Relaxed crystal structures

Cs2GaAlSe4 (C2/c), relaxed in r2SCAN:
{"group": "C2/c", "cell": {"a": 11.122, "b": 11.121, "c": 16.927, "beta": 99.4}, "sites": [["Cs", "8f", 0.0386, 0.1883, 0.3982], ["Cs", "8f", 0.2144, 0.4363, 0.1031], ["Ga", "8f", 0.1036, 0.1908, 0.6722], ["Al", "8f", 0.1422, 0.4365, 0.8287], ["Se", "4e", 0, 0.434, 0.25], ["Se", "4e", 0, 0.9427, 0.25], ["Se", "8f", 0.0424, 0.3141, 0.9171], ["Se", "8f", 0.21, 0.0623, 0.5872], ["Se", "8f", 0.2455, 0.185, 0.2493]]}

Cs2Li2CuGaS4 (Ibam), relaxed in r2SCAN:
{"group": "Ibam", "cell": {"a": 5.771, "b": 11.52, "c": 14.017}, "sites": [["Ga", "4a", 0, 0, 0.25], ["Cu", "4b", 0.5, 0, 0.25], ["Li", "8g", 0, 0.2593, 0.25], ["Cs", "8j", 0.2348, 0.3744, 0], ["S", "16k", 0.2345, 0.1171, 0.1587]]}

Na2GaAlS4 (I-42m), relaxed in r2SCAN:
{"group": "I-42m", "cell": {"a": 7.252, "c": 6.076}, "sites": [["Ga", "2a", 0, 0, 0], ["Al", "2b", 0, 0, 0.5], ["Na", "4c", 0, 0.5, 0], ["S", "8i", 0.1664, 0.1664, 0.2532]]}

RbTlGaAlS4 (C2/c), relaxed in r2SCAN:
{"group": "C2/c", "cell": {"a": 10.428, "b": 10.42, "c": 15.455, "beta": 99.89}, "sites": [["Rb", "8f", 0.0395, 0.1881, 0.3956], ["Tl", "8f", 0.2192, 0.4338, 0.1204], ["Ga", "8f", 0.1018, 0.1913, 0.665], ["Al", "8f", 0.1438, 0.4362, 0.8362], ["S", "4e", 0, 0.4372, 0.25], ["S", "4e", 0, 0.9405, 0.25], ["S", "8f", 0.0458, 0.3139, 0.9259], ["S", "8f", 0.2087, 0.0632, 0.5792], ["S", "8f", 0.2475, 0.1849, 0.2482]]}

CsGaSe2 (C2/c), relaxed in r2SCAN:
{"group": "C2/c", "cell": {"a": 7.762, "b": 12.692, "c": 6.198, "beta": 113.47}, "sites": [["Cs", "4e", 0, 0.3596, 0.25], ["Ga", "4e", 0, 0.9971, 0.25], ["Se", "8f", 0.1836, 0.1042, 0.0968]]}

Cs2GaAlTe4 (C2), relaxed in HSEsol:
{"group": "C2", "cell": {"a": 8.181, "b": 13.051, "c": 6.566, "beta": 114.21}, "sites": [["Cs", "2a", 0, 0.365, 0], ["Cs", "2b", 0, 0.632, 0.5], ["Ga", "2a", 0, 0.9945, 0], ["Al", "2b", 0, 0.0017, 0.5], ["Te", "4c", 0.1888, 0.1103, 0.8528], ["Te", "4c", 0.1903, 0.8866, 0.3539]]}

BaGaAlSe4 (I222), relaxed in HSEsol:
{"group": "I222", "cell": {"a": 8.013, "b": 7.937, "c": 6.169}, "sites": [["Ga", "2a", 0, 0, 0], ["Al", "2c", 0, 0, 0.5], ["Ba", "2d", 0, 0.5, 0], ["Se", "8k", 0.1619, 0.1634, 0.252]]}

Na2GaAlSe4 (I-42m), relaxed in HSEsol:
{"group": "I-42m", "cell": {"a": 7.53, "c": 6.305}, "sites": [["Ga", "2a", 0, 0, 0], ["Al", "2b", 0, 0, 0.5], ["Na", "4c", 0, 0.5, 0], ["Se", "8i", 0.1709, 0.1709, 0.2514]]}

Cs2GaAlSe3S (C2/c), relaxed in r2SCAN:
{"group": "C2/c", "cell": {"a": 10.974, "b": 10.972, "c": 16.799, "beta": 99.42}, "sites": [["Cs", "8f", 0.0414, 0.1873, 0.4021], ["Cs", "8f", 0.2142, 0.4374, 0.1004], ["Ga", "8f", 0.1071, 0.1876, 0.6725], ["Al", "8f", 0.1461, 0.4406, 0.8292], ["Se", "4e", 0, 0.4303, 0.25], ["Se", "4e", 0, 0.9464, 0.25], ["Se", "8f", 0.0422, 0.3141, 0.9168], ["S", "8f", 0.2116, 0.0626, 0.5925], ["Se", "8f", 0.2416, 0.1852, 0.2487]]}
